Relaxed structures: Fm-3m Na2Te(110) on Fd-3m Y2Ti2O7(110)

2 cells of Na2Te(110) on 1 of Y2Ti2O7(110), with [001] along [1-10]; the film is strained by −1.3% and −1.3% in the plane and +0.9% along its normal. The learned potential PET-MAD placed the film on the substrate, for up to three pairs of terminations. DFT then relaxed up to 6 Å on each side of the interface, with the rest of the substrate held and the rest of the film rigid, and the same atoms of each slab alone.

The interface (32 Na, 84 O, 16 Te, 24 Ti and 24 Y atoms), relaxed in r2SCAN+rVV10:
180
Lattice="7.1271 0 0 0 10.0793 0 0 0 56" pbc="T T F"
O 2 2.576 7.116
O 5.124 2.575 7.112
Y 7.125 4.025 7.433
Ti 3.562 3.559 7.469
O 2.16 5.068 7.65
O 4.972 5.071 7.65
O 0.002 5.932 8.736
O 3.564 7.019 9.048
O 0 9.928 9.007
O 3.562 0.152 9.057
Y 1.793 1.359 9.09
Y 5.333 1.358 9.091
O 7.126 2.785 9.129
Ti 1.869 6.147 9.141
Ti 5.257 6.149 9.14
O 3.563 3.017 9.185
O 1.45 7.645 10.402
O 5.677 7.645 10.402
O 2 5.03 10.572
O 5.125 5.031 10.571
Y 3.565 8.757 10.59
Ti 0 8.946 10.571
Ti 3.565 3.728 11.045
Y 0.001 3.649 11.087
O 1.444 0.04 11.203
O 5.68 0.04 11.199
O 2.118 2.55 11.247
O 5.009 2.55 11.248
O 3.563 4.652 12.642
Y 5.402 6.449 12.647
Y 1.722 6.451 12.645
O 3.562 7.64 12.585
O 7.126 8.039 12.649
O 3.566 0.519 12.711
Ti 1.795 1.181 12.68
Ti 5.347 1.183 12.681
O 0 2.076 12.693
O 7.125 5.097 12.7
O 1.461 0 14.126
O 5.666 0 14.126
O 2.103 2.52 14.126
O 5.024 2.52 14.126
Y 0 3.78 14.447
Ti 3.564 3.78 14.447
Ti 0 8.819 14.447
Y 3.564 8.819 14.447
O 2.103 5.04 14.767
O 5.024 5.04 14.767
O 1.461 7.559 14.767
O 5.666 7.559 14.767
O 3.564 0 16.228
Y 1.782 1.26 16.228
Y 5.345 1.26 16.228
O 0 2.52 16.228
O 3.564 2.974 16.228
O 0 5.494 16.228
Ti 1.782 6.3 16.228
Ti 5.345 6.3 16.228
O 3.564 7.106 16.228
O 0 9.625 16.228
O 2.103 5.04 17.689
O 5.024 5.04 17.689
O 1.461 7.559 17.689
O 5.666 7.559 17.689
Y 0 3.78 18.01
Ti 3.564 3.78 18.01
Ti 0 8.819 18.01
Y 3.564 8.819 18.01
O 1.461 0 18.331
O 5.666 0 18.331
O 2.103 2.52 18.331
O 5.024 2.52 18.331
O 3.564 0.454 19.792
Ti 1.782 1.26 19.792
Ti 5.345 1.26 19.792
O 0 2.066 19.792
O 3.564 4.586 19.792
O 0 5.04 19.792
Y 1.782 6.3 19.792
Y 5.345 6.3 19.792
O 3.564 7.559 19.792
O 0 8.013 19.792
O 1.461 0 21.253
O 5.666 0 21.253
O 2.103 2.52 21.253
O 5.024 2.52 21.253
Y 0 3.78 21.574
Ti 3.564 3.78 21.574
Ti 0 8.819 21.574
Y 3.564 8.819 21.574
O 2.103 5.04 21.895
O 5.024 5.04 21.895
O 1.461 7.559 21.895
O 5.666 7.559 21.895
O 3.563 0.047 23.327
O 0 5.55 23.309
Ti 1.776 6.228 23.336
Ti 5.352 6.228 23.337
O 3.564 7.109 23.333
Y 1.84 1.403 23.37
Y 5.285 1.405 23.373
O 0 2.591 23.418
O 3.563 2.994 23.363
O 0.001 9.688 23.377
O 2.11 5.065 24.801
O 5.019 5.064 24.801
O 1.447 7.583 24.777
O 5.683 7.582 24.776
Y 3.566 8.681 24.957
Ti 0.001 8.762 24.981
Y 7.126 3.739 25.388
Ti 3.564 3.907 25.411
O 1.565 10.066 25.458
O 5.561 10.065 25.456
O 2.099 2.595 25.578
O 5.026 2.592 25.575
O 0 8.091 26.824
Ti 1.696 1.143 26.855
Ti 5.427 1.138 26.857
O 0.003 5.199 26.933
Y 1.786 6.38 26.929
Y 5.346 6.379 26.935
O 3.567 7.79 26.901
O 7.124 2.005 26.956
O 3.565 4.885 26.961
O 3.562 0.936 27.259
O 1.404 0.079 28.394
O 5.72 0.068 28.389
Ti -0.001 8.625 28.534
Y 3.548 9.144 28.618
O 5.659 7.545 28.91
O 1.491 7.562 28.902
Na 1.791 1.569 30.81
Na 5.353 1.565 30.801
Te 3.572 4.072 30.786
Na 1.843 6.616 30.956
Na 5.296 6.615 30.963
Te 3.574 9.232 31.544
Te 0.009 1.603 33.454
Na 1.873 4.065 33.459
Na 5.274 4.063 33.459
Te 0.01 6.564 33.519
Na 1.672 9.134 33.764
Na 5.475 9.135 33.764
Na 1.778 1.562 36.152
Na 5.368 1.562 36.154
Te 3.574 4.081 36.153
Na 1.778 6.602 36.152
Na 5.368 6.601 36.154
Te 3.574 9.121 36.153
Te 0.01 1.561 38.73
Na 1.805 4.081 38.732
Na 5.341 4.082 38.73
Te 0.01 6.601 38.73
Na 1.805 9.121 38.732
Na 5.341 9.122 38.73
Na 1.778 1.562 41.308
Na 5.368 1.562 41.31
Te 3.574 4.081 41.308
Na 1.778 6.602 41.308
Na 5.368 6.601 41.31
Te 3.574 9.121 41.308
Te 0.01 1.561 43.886
Na 1.805 4.081 43.888
Na 5.341 4.082 43.885
Te 0.01 6.601 43.886
Na 1.805 9.121 43.888
Na 5.341 9.122 43.885
Na 1.749 1.562 46.46
Na 5.384 1.561 46.457
Te 3.568 4.082 46.516
Na 1.749 6.601 46.46
Na 5.384 6.601 46.457
Te 3.568 9.122 46.516
Na 1.627 4.086 48.927
Na 5.496 4.087 48.927
Na 1.627 9.125 48.927
Na 5.496 9.127 48.927
Te 0 1.566 49.003
Te 0 6.605 49.003

The strained slab of Fm-3m Na2Te(110) alone (32 Na and 16 Te atoms), relaxed in r2SCAN+rVV10:
48
Lattice="7.1271 0 0 0 10.0793 0 0 0 32" pbc="T T F"
Te 3.58 4.07 7.017
Te 3.58 9.11 7.017
Na 5.206 1.55 7.095
Na 1.947 1.551 7.091
Na 1.947 6.591 7.091
Na 5.206 6.589 7.095
Te 0.021 1.547 9.505
Te 0.021 6.586 9.505
Na 1.837 4.066 9.562
Na 5.331 4.066 9.56
Na 1.837 9.105 9.562
Na 5.331 9.105 9.56
Na 1.794 1.546 12.132
Na 5.385 1.546 12.134
Te 3.59 4.065 12.133
Na 1.794 6.586 12.132
Na 5.385 6.585 12.134
Te 3.59 9.105 12.133
Te 0.026 1.545 14.71
Na 1.821 4.065 14.712
Na 5.357 4.066 14.71
Te 0.026 6.585 14.71
Na 1.821 9.105 14.712
Na 5.357 9.106 14.71
Na 1.794 1.546 17.288
Na 5.385 1.546 17.29
Te 3.59 4.065 17.288
Na 1.794 6.586 17.288
Na 5.385 6.585 17.29
Te 3.59 9.105 17.288
Te 0.026 1.545 19.866
Na 1.821 4.065 19.867
Na 5.357 4.066 19.866
Te 0.026 6.585 19.866
Na 1.821 9.105 19.867
Na 5.357 9.106 19.866
Na 1.765 1.546 22.44
Na 5.401 1.545 22.437
Na 1.765 6.585 22.44
Na 5.401 6.585 22.437
Te 3.585 4.066 22.496
Te 3.585 9.106 22.496
Na 1.644 4.07 24.907
Na 5.512 4.071 24.907
Na 1.644 9.109 24.907
Na 5.512 9.111 24.907
Te 0.017 1.55 24.983
Te 0.017 6.589 24.983
